Relaxed crystal structures

Ag5Au4Zn2 (C2/m), relaxed in r2SCAN:
{"group": "C2/m", "cell": {"a": 8.995, "b": 4.064, "c": 10.483, "beta": 105.89}, "sites": [["Ag", "2a", 0, 0, 0], ["Au", "4i", 0.7276, 0, 0.0897], ["Zn", "4i", 0.4522, 0, 0.1814], ["Au", "4i", 0.1783, 0, 0.2682], ["Ag", "4i", 0.9101, 0, 0.3625], ["Ag", "4i", 0.636, 0, 0.4508]]}

Ag3AuCd (P21/m), relaxed in r2SCAN:
{"group": "P2_1/m", "cell": {"a": 5.062, "b": 4.801, "c": 7.739, "beta": 108.75}, "sites": [["Ag", "2e", 0.0341, 0.25, 0.3979], ["Ag", "2e", 0.4312, 0.25, 0.2009], ["Ag", "2e", 0.8311, 0.25, 0.9983], ["Au", "2e", 0.6343, 0.25, 0.5991], ["Cd", "2e", 0.2312, 0.25, 0.799]]}

Ag3AuCd (Cm), relaxed in r2SCAN:
{"group": "Cm", "cell": {"a": 9.204, "b": 4.171, "c": 6.561, "beta": 134.99}, "sites": [["Cd", "2a", 0, 0, 0], ["Au", "2a", 0.7981, 0, 0.1963], ["Ag", "2a", 0.5986, 0, 0.3999], ["Ag", "2a", 0.3991, 0, 0.5971], ["Ag", "2a", 0.1962, 0, 0.7928]]}
